Relaxed surfaces of Si2GeO6 (P212121)

Miller indices refer to the conventional cell with roughly a = 5.0 Å, b = 8.4 Å, c = 26.7 Å. A slab's termination, or an adsorbate's site, needn't be the most stable one. Unless it was free, the lattice is the bulk crystal's, which may come from another functional.

A (001) slab (8 Ge, 48 O and 16 Si atoms), relaxed in r2SCAN with the first 50 atoms held:
72
Lattice="4.9225 0 0 0 8.3822 0 0 0 40.4784" pbc="T T F"
O 1.892 2.275 11.409
O 2.86 6.273 11.389
Si 2.408 2.663 12.893
Si 3.187 5.754 12.879
O 2.932 4.175 12.956
O 4.728 6.048 13.248
O 3.618 1.674 13.303
O 1.157 2.517 13.903
O 2.267 6.526 13.957
O 0.47 0.016 14.25
Si 4.869 1.528 14.312
Si 0.726 6.819 14.326
O 4.353 1.916 15.797
O 0.399 6.301 15.816
O 0.827 4.041 17.095
Si 0.932 5.642 17.185
Ge 0.128 2.478 17.28
O 2.49 6.037 17.395
O 1.415 1.397 17.727
O 3.755 2.552 18.44
O 0.123 6.227 18.462
Ge 3.393 6.669 18.73
O 3.358 0.007 18.821
Si 2.623 1.44 18.814
O 2.911 5.971 20.223
O 2.011 1.78 20.255
Ge 1.529 2.478 21.749
O 1.564 4.198 21.658
Si 2.3 5.631 21.664
O 4.799 2.036 22.017
O 1.167 6.743 22.038
O 3.508 5.588 22.751
O 2.433 1.846 23.083
Ge 4.795 6.669 23.198
Si 3.991 1.451 23.293
O 4.096 8.232 23.384
O 4.523 2.11 24.663
O 0.569 6.107 24.682
Si 4.196 2.628 26.153
O 4.452 4.207 26.229
Si 0.053 5.719 26.166
O 2.655 2.335 26.522
O 3.765 6.708 26.576
O 0.194 1.857 27.23
O 1.304 5.865 27.176
O 1.991 8.366 27.523
Si 1.735 1.563 27.599
Si 2.514 6.855 27.585
O 2.062 2.081 29.089
O 3.03 6.466 29.07
O 4.764 4.366 7.966
O 3.92 1.676 8.372
O 1.531 2.696 8.822
Si 4.872 2.87 8.849
Ge 0.488 5.669 8.818
O 2.126 6.09 8.899
O 4.494 6.944 9.442
Ge 2.748 1.958 9.871
O 2.466 0.165 10.007
Si 2.943 7.056 10.002
O 4.097 3.21 10.244
O 0.826 7.402 30.234
Si 1.98 2.864 30.477
O 2.456 4.356 30.471
Ge 2.174 6.149 30.607
O 0.429 2.753 31.036
O 2.797 1.899 31.579
Si 0.051 7.061 31.63
Ge 4.434 1.478 31.661
O 3.392 6.887 31.656
O 1.002 5.867 32.106
O 0.159 0.175 32.513

A (001) slab (8 Ge, 48 O and 16 Si atoms), relaxed in r2SCAN with the first 48 atoms held:
72
Lattice="4.9225 0 0 0 8.3822 0 0 0 39.0439" pbc="T T F"
O 1.892 2.275 11.409
O 2.86 6.273 11.389
Si 2.408 2.663 12.893
Si 3.187 5.754 12.879
O 2.932 4.175 12.956
O 4.728 6.048 13.248
O 3.618 1.674 13.303
O 1.157 2.517 13.903
O 2.267 6.526 13.957
O 0.47 0.016 14.25
Si 4.869 1.528 14.312
Si 0.726 6.819 14.326
O 4.353 1.916 15.797
O 0.399 6.301 15.816
O 0.827 4.041 17.095
Si 0.932 5.642 17.185
Ge 0.128 2.478 17.28
O 2.49 6.037 17.395
O 1.415 1.397 17.727
O 3.755 2.552 18.44
O 0.123 6.227 18.462
Ge 3.393 6.669 18.73
O 3.358 0.007 18.821
Si 2.623 1.44 18.814
O 2.911 5.971 20.223
O 2.011 1.78 20.255
Ge 1.529 2.478 21.749
O 1.564 4.198 21.658
Si 2.3 5.631 21.664
O 4.799 2.036 22.017
O 1.167 6.743 22.038
O 3.508 5.588 22.751
O 2.433 1.846 23.083
Ge 4.795 6.669 23.198
Si 3.991 1.451 23.293
O 4.096 8.232 23.384
O 4.523 2.11 24.663
O 0.569 6.107 24.682
Si 4.196 2.628 26.153
O 4.452 4.207 26.229
Si 0.053 5.719 26.166
O 2.655 2.335 26.522
O 3.765 6.708 26.576
O 0.194 1.857 27.23
O 1.304 5.865 27.176
O 1.991 8.366 27.523
Si 1.735 1.563 27.599
Si 2.514 6.855 27.585
O 4.382 2.392 6.94
O 0.31 6.579 6.908
Si 0.119 2.759 8.361
O 0.87 4.188 8.404
Ge 0.891 5.94 8.399
O 2.553 6.327 8.746
O 1.219 1.637 8.797
O 3.803 2.809 9.433
O 0.01 6.532 9.797
Ge 2.547 1.696 9.909
Si 3.373 6.923 10.001
O 3.256 0.144 10.115
O 2.114 2.057 29.079
O 2.967 6.474 29.111
O 1.361 4.269 30.249
Si 1.558 2.621 30.492
Ge 2.182 5.725 30.471
O 0.096 2.032 30.762
O 1.033 6.904 31.134
O 3.554 5.77 31.588
Si 4.465 7.086 31.619
O 2.541 2.411 31.725
O 3.902 8.379 32.217
Ge 4.178 1.987 32.404

A (013) slab (16 Ge, 96 O and 32 Si atoms), relaxed in r2SCAN with the first 52 atoms held:
144
Lattice="4.9225 0 0 0 36.5658 0 0 0 25.976" pbc="T T F"
Si 2.514 25.364 10.846
O 1.634 21.615 10.935
O 1.564 33.605 10.926
O 2.932 9.105 11.01
Si 3.393 13.132 10.992
O 2.911 35.866 11.227
O 4.353 5.489 11.324
O 2.86 11.685 11.456
O 4.523 29.987 11.476
O 3.03 24.019 11.584
O 4.473 18.017 11.684
O 1.991 26.449 11.9
O 3.358 1.981 12.018
Si 2.3 34.586 11.971
Si 3.187 10.247 12.104
O 3.288 14.168 12.217
Ge 2.333 22.556 12.197
O 1.415 3.731 12.274
O 1.294 16.168 12.372
O 4.728 10.181 12.571
O 3.508 33.767 12.687
Ge 0.128 4.799 12.752
Si 0.161 17.204 12.923
O 3.629 21.662 12.941
O 2.655 28.792 12.918
Si 4.196 29.262 12.877
O 1.167 35.079 13.035
Si 2.623 2.971 13.053
Si 1.735 27.48 13.099
O 0.194 27.949 13.058
Ge 2.589 15.377 13.224
O 1.047 22.975 13.289
O 2.267 9.995 13.405
O 3.755 4.008 13.604
O 3.876 16.445 13.702
O 0.827 6.008 13.759
Ge 4.795 34.186 13.779
Si 0.726 9.929 13.872
O 0.897 18.195 13.958
Si 4.761 22.156 14.005
O 4.452 30.293 14.076
O 2.011 2.159 14.292
O 0.569 32.722 14.392
O 0.399 8.491 14.52
O 2.062 26.754 14.5
O 1.892 14.686 14.652
O 0.45 20.876 14.749
Si 0.932 7.044 14.984
O 0.47 11.071 14.966
O 4.026 23.136 15.05
O 4.096 35.126 15.041
Si 0.053 31.378 15.13
O 3.475 10.929 6.918
O 1.775 23.808 7.09
O 1.644 28.978 7.242
O 3.59 35.291 7.176
O 2.378 4.219 7.359
O 2.066 16.795 7.692
Si 2.24 35.005 7.799
Ge 2.212 10.598 7.883
Si 2.8 23.179 8.008
O 0.14 26.526 7.968
Ge 0.406 28.255 8.007
Si 1.102 3.878 8.097
O 1.8 33.52 8.247
O 1.184 36.172 8.158
O 0.514 2.37 8.251
Si 0.805 16.249 8.329
O 0.955 11.715 8.369
O 0.371 14.69 8.363
O 4.131 23.925 8.545
O 1.885 9.055 8.627
O 2.665 21.673 8.591
O 0.252 4.957 8.93
Si 1.099 1.02 8.958
Si 4.843 25.324 9.037
O 4.224 29.087 9.075
Ge 0.97 13.262 9.172
O 4.661 17.122 9.16
O 0.62 19.875 9.34
O 2.606 1.43 9.393
O 3.716 7.174 9.388
O 0.067 31.705 9.448
Ge 1.609 32.453 9.618
O 2.589 13.632 9.682
Si 2.013 20.643 9.688
Si 2.459 8.103 9.82
O 1.315 24.966 9.811
Si 4.874 6.191 9.948
O 2.603 31.056 9.927
Ge 4.527 18.627 10.038
O 2.997 19.418 10.013
Si 4.113 30.452 9.971
O 3.797 25.973 10.102
O 0.244 0.724 10.31
O 1.266 7.095 10.258
O 0.037 13.032 10.614
Ge 3.502 0.848 10.746
Ge 1.041 19.328 15.23
O 2.499 7.144 15.362
O 3.727 13.081 15.718
O 2.705 19.451 15.666
Ge 2.066 1.548 15.938
O 1.336 30.769 15.874
O 0.535 0.758 15.963
Si 2.412 13.985 16.028
O 0.142 25.685 16.048
Si 1.652 26.29 16.005
Si 4.92 12.073 16.156
O 3.776 31.776 16.165
O 0.128 6.543 16.294
Si 4.474 36.099 16.287
Ge 4.07 24.288 16.358
O 2.528 25.037 16.528
O 3.081 0.301 16.636
O 1.254 13.002 16.588
O 0.145 18.746 16.583
O 2.2 3.054 16.816
Ge 3.431 6.914 16.804
O 1.762 27.655 16.901
Si 2.382 31.418 16.939
O 2.713 15.219 17.046
Si 3.56 19.156 17.018
O 4.346 11.121 17.349
O 1.67 32.816 17.431
O 0.203 35.068 17.385
Si 3.266 3.927 17.647
O 2.832 5.486 17.613
O 3.416 8.461 17.607
O 2.976 17.806 17.725
O 4.261 23.222 17.729
O 3.645 20.569 17.818
Si 3.563 16.298 17.879
Ge 2.867 28.487 17.969
O 2.601 30.216 18.008
Si 0.339 33.562 17.968
Ge 4.673 9.578 18.092
Si 4.701 21.737 18.177
O 4.527 3.381 18.284
O 4.839 15.957 18.617
O 4.105 27.763 18.734
O 1.129 21.451 18.8
O 4.236 32.934 18.886
O 1.014 9.247 19.058

A (010) slab (16 Ge, 96 O and 32 Si atoms), relaxed in r2SCAN with the first 76 atoms held:
144
Lattice="4.9225 0 0 0 26.5463 0 0 0 30.697" pbc="T T F"
O 2.932 0.647 11.141
O 0.897 5.218 11.15
O 4.452 13.92 11.174
O 1.564 18.491 11.165
O 1.634 9.781 11.307
O 3.508 17.398 12.554
Si 2.3 18.485 12.597
Si 0.932 22.964 12.608
Si 3.187 0.723 12.72
Si 0.053 13.983 12.685
O 3.629 8.436 12.796
O 1.304 12.973 12.831
Ge 0.932 5.127 12.87
Ge 2.333 9.596 12.87
O 2.911 19.926 12.938
O 4.728 0.354 13.014
O 2.49 22.754 13.003
O 0.569 15.467 13.073
O 2.86 2.213 13.239
O 0.123 21.687 13.193
O 2.584 4.859 13.313
O 0.399 24.333 13.267
O 3.03 11.079 13.432
O 0.029 3.793 13.502
O 2.267 26.192 13.492
O 0.45 6.621 13.568
Ge 4.795 16.95 13.635
Ge 3.393 21.419 13.635
O 3.765 13.573 13.675
O 1.167 18.111 13.71
Si 2.514 12.564 13.821
Si 0.726 25.823 13.785
Si 3.393 3.583 13.898
Si 4.761 8.062 13.908
O 1.047 9.149 13.952
O 4.096 16.765 15.198
O 4.026 8.055 15.341
O 1.991 12.626 15.332
O 3.358 21.328 15.356
O 0.47 25.899 15.365
O 3.288 3.492 15.499
O 1.415 22.422 16.745
Si 3.991 16.856 16.799
Si 2.623 21.335 16.789
Si 1.735 12.55 16.912
Si 4.869 25.837 16.876
O 3.618 0.3 17.022
O 1.294 4.838 16.987
Ge 2.589 3.677 17.062
Ge 3.99 8.146 17.062
O 2.011 19.894 17.129
O 0.194 12.919 17.205
O 2.433 17.066 17.195
O 4.353 24.352 17.265
O 2.062 11.06 17.43
O 4.799 18.132 17.384
O 2.338 8.414 17.504
O 4.523 15.486 17.458
O 1.892 2.194 17.624
O 4.894 9.481 17.694
O 2.655 13.627 17.683
O 4.473 6.653 17.759
Ge 1.529 18.4 17.826
Ge 0.128 22.869 17.827
O 3.755 21.709 17.901
O 1.157 26.246 17.866
Si 2.408 0.71 18.012
Si 4.196 13.996 17.977
O 3.876 4.125 18.143
Si 0.161 5.211 18.1
Si 1.53 9.691 18.089
O 0.827 23.054 19.389
O 2.932 0.647 19.523
O 0.897 5.218 19.532
O 1.564 18.491 19.547
O 4.452 13.92 19.556
O 3.627 20.675 7.69
O 4.222 3.065 7.798
O 3.297 11.917 7.758
O 0.416 22.606 8.475
O 3.3 0.721 8.702
O 1.928 18.452 8.671
O 1.902 4.933 8.755
O 0.445 10.264 8.826
Si 3.829 10.769 8.846
O 4.018 14.286 8.78
Si 3.906 21.895 8.8
Ge 3.506 4.288 8.899
O 3.006 9.381 8.853
Si 4.327 1.951 9.038
O 4.398 5.766 9.015
Si 3.018 13.005 8.999
Ge 3.335 19.457 8.975
O 2.978 23.211 8.957
O 1.557 13.6 9.358
O 0.855 1.37 9.471
O 4.407 18.193 9.472
Ge 1.4 23.644 9.498
O 1.493 25.395 9.587
Si 2.105 0.356 9.747
Si 0.945 5.882 9.678
O 1.279 7.456 9.717
Ge 1.506 9.171 9.691
Si 0.312 14.543 9.824
Si 0.988 17.749 9.821
O 0.87 16.099 9.921
O 3.468 11.814 10.08
O 3.609 20.86 10.083
O 3.741 3.042 10.162
O 0.795 23.073 11.013
O 1.667 9.8 19.684
O 3.643 16.316 20.535
O 3.775 7.587 20.614
O 3.916 25.087 20.617
O 1.591 2.825 20.776
Si 2.149 1.27 20.873
Si 1.473 4.476 20.876
Si 0.356 13.629 20.95
Si 1.516 19.155 21.018
O 1.182 20.729 20.979
Ge 0.955 22.444 21.006
O 0.968 12.122 21.11
O 2.977 4.92 21.225
Ge 1.062 10.371 21.199
O 1.606 14.644 21.226
O 0.904 0.327 21.339
Ge 4.048 6.184 21.722
O 4.406 9.937 21.74
Si 3.056 15.224 21.659
O 2.986 19.04 21.682
Si 4.366 26.278 21.698
Ge 3.877 17.561 21.798
O 4.378 22.654 21.844
O 3.366 1.012 21.917
Si 3.478 8.622 21.897
O 0.559 18.206 21.942
O 2.016 23.537 21.871
Si 3.555 24.042 21.85
O 0.533 5.179 22.026
O 4.084 13.994 21.995
O 2.045 9.333 22.222
O 3.162 16.338 22.899
O 4.086 25.19 22.939
O 3.756 7.402 23.007

A (012) slab (16 Ge, 96 O and 32 Si atoms), relaxed in r2SCAN with the first 57 atoms held:
144
Lattice="4.9225 0 0 0 31.3967 0 0 0 27.8976" pbc="T T F"
O 4.728 8.004 11.272
O 4.096 27.522 11.444
O 2.011 31.198 11.406
O 1.304 23.052 11.467
O 0.827 3.681 11.629
O 3.288 11.984 11.698
O 4.473 15.864 11.921
O 1.634 19.539 11.883
O 3.765 24.01 11.86
O 2.267 7.661 12.055
O 1.294 13.917 12.238
Si 0.726 7.505 12.5
Si 2.514 23.234 12.522
O 4.799 29.845 12.562
Si 3.991 28.454 12.749
Ge 1.529 30.308 12.793
O 0.399 5.969 12.857
Ge 2.589 12.975 12.92
Si 0.932 4.459 13.031
Si 0.161 14.827 12.979
O 3.03 21.772 12.987
O 2.433 28.842 12.971
Ge 2.333 20.217 13.304
O 2.49 4.493 13.478
O 3.876 13.931 13.596
O 0.47 8.413 13.794
O 1.991 24.094 13.767
O 3.629 19.197 13.86
O 4.523 27.648 14.037
O 0.123 3.692 14.208
O 1.892 12.021 14.187
O 0.897 15.597 14.187
O 1.564 31.303 14.199
O 1.047 20.417 14.457
Ge 3.393 3.702 14.724
O 3.618 10.099 14.69
O 2.911 2.066 14.932
Si 4.761 19.475 15
Si 4.869 9.167 15.106
Si 1.735 24.873 15.143
O 0.194 25.342 15.194
O 2.655 26.196 15.22
Si 2.408 10.974 15.308
Si 4.196 26.664 15.271
Si 2.3 0.666 15.414
O 0.45 18.074 15.482
O 1.157 10.042 15.724
Ge 0.932 16.439 15.69
O 3.508 31.121 15.957
O 3.358 4.543 16.228
O 4.353 8.119 16.227
O 2.584 16.449 16.207
O 4.026 20.234 16.215
O 2.062 23.89 16.377
O 1.167 0.944 16.554
O 2.932 11.728 16.62
O 4.452 27.443 16.647
O 4.76 23.32 6.905
O 0.716 10.533 7.164
O 2.678 29.119 7.455
O 2.97 5.91 7.586
O 2.041 8.565 7.629
O 1.671 15.758 7.855
O 2.771 21.77 7.968
O 0.285 30.665 7.952
Si 1.958 7.104 8.142
O 0.376 13.275 8.091
O 0.235 20.92 8.149
Si 4.317 22.405 8.064
Si 0.566 14.829 8.334
Ge 3.599 30.359 8.431
Ge 0.928 11.619 8.476
Si 1.743 20.738 8.482
O 0.55 6.431 8.588
Si 4.032 5.777 8.813
Si 2.449 28.182 8.805
O 2.888 0.489 8.936
O 3.293 26.778 8.901
O 2.538 11.902 9.113
O 0.915 27.879 9.164
O 4.281 15.397 9.253
O 2.18 19.513 9.349
O 4.13 4.335 9.488
O 3.029 6.993 9.644
O 4.433 22.904 9.601
O 0.859 1.753 9.83
O 3.201 29.263 9.803
O 0.034 11.167 9.925
Ge 4.681 26.871 9.957
O 0.111 18.126 10.239
Si 2.235 0.997 10.322
Si 3.389 11.199 10.283
O 0.486 25.309 10.27
O 2.849 9.65 10.439
Ge 4.122 16.647 10.443
Ge 4.693 2.937 10.464
Si 1.622 18.564 10.596
O 2.502 17.229 10.659
Si 0.045 23.853 10.796
Si 3.201 8.165 10.861
O 3.255 2.126 10.99
O 0.048 15.576 16.879
Ge 4.672 0.134 17.177
O 1.167 5.743 17.154
Si 3.457 15.807 17.411
Ge 0.007 7.02 17.499
Si 2.607 5.065 17.555
O 2.915 14.308 17.729
O 0.105 22.446 17.654
Si 1.609 23.055 17.708
Ge 4.035 21.01 17.757
O 0.154 29.935 17.775
Si 3.208 12.709 17.905
O 2.492 21.739 18.009
Si 4.524 28.403 17.959
O 3.828 1.34 18.117
O 3.53 6.258 18.168
O 4.763 12.498 18.277
O 2.573 3.783 18.534
O 3.517 16.937 18.571
O 3.045 28.442 18.591
O 0.699 8.019 18.727
O 4.171 19.664 18.84
O 1.663 24.173 18.893
O 0.601 27.643 18.976
O 2.286 12.183 19.11
Si 3.066 2.337 19.152
Si 4.119 18.156 19.485
Si 0.736 12.046 19.565
O 1.691 1.667 19.696
Si 1.338 9.071 19.722
O 0.507 10.42 19.736
Si 2.018 27.899 19.729
O 0.739 17.811 19.858
Ge 2.81 24.772 20.043
O 2.55 26.446 20.284
O 4.098 2.621 20.374
O 2.637 8.794 20.473
O 3.227 18.217 20.835
O 3.973 23.871 20.754
O 0.357 12.876 20.866
O 1.882 28.944 20.926
Ge 0.67 2 21.143
Ge 1.595 17.826 21.439
